Relaxed structures from a DFT study of these cases:
- cleavage on the (100) plane of TiN (Fm-3m)
- the (100) surface of TiN (Fm-3m); cut between atomic planes 2.12 Å apart, with Ti and N outermost on both sides

They can include metastable forms, forms that only their symmetry keeps from distorting, and reference structures, such as a clean host or a free molecule. Many lattices were held, and may come from another functional. Learned potentials proposed many of the starting structures, and made any amorphous part.

The crystal (TiN), relaxed in r2SCAN with the lattice free:
{"group": "Fm-3m", "cell": {"a": 4.231}, "sites": [["N", "4b", 0, 0, 0.5], ["Ti", "4a", 0, 0, 0]]}

A slab (8 N and 8 Ti atoms), relaxed in r2SCAN with the first 4 atoms held:
16
Lattice="2.9921 0 0 0 2.9921 0 0 0 27.3" pbc="T T F"
N 0 0 12.597
Ti 1.496 1.496 12.597
Ti 0 0 14.713
N 1.496 1.496 14.713
N 1.498 1.498 6.205
Ti 0.002 0.002 6.373
N 0.002 0.002 8.359
Ti 1.498 1.498 8.382
Ti 0.001 0.001 10.472
N 1.497 1.497 10.493
Ti 1.495 1.495 16.838
N 2.991 2.991 16.816
Ti 2.99 2.991 18.928
N 1.494 1.494 18.95
Ti 1.494 1.494 20.937
N 2.99 2.99 21.105

The crystal (TiN), relaxed in PBEsol with the lattice free:
{"group": "Fm-3m", "cell": {"a": 4.204}, "sites": [["N", "4b", 0, 0, 0.5], ["Ti", "4a", 0, 0, 0]]}

The crystal (TiN), relaxed in RPBE with the lattice free:
{"group": "Fm-3m", "cell": {"a": 4.273}, "sites": [["N", "4b", 0, 0, 0.5], ["Ti", "4a", 0, 0, 0]]}
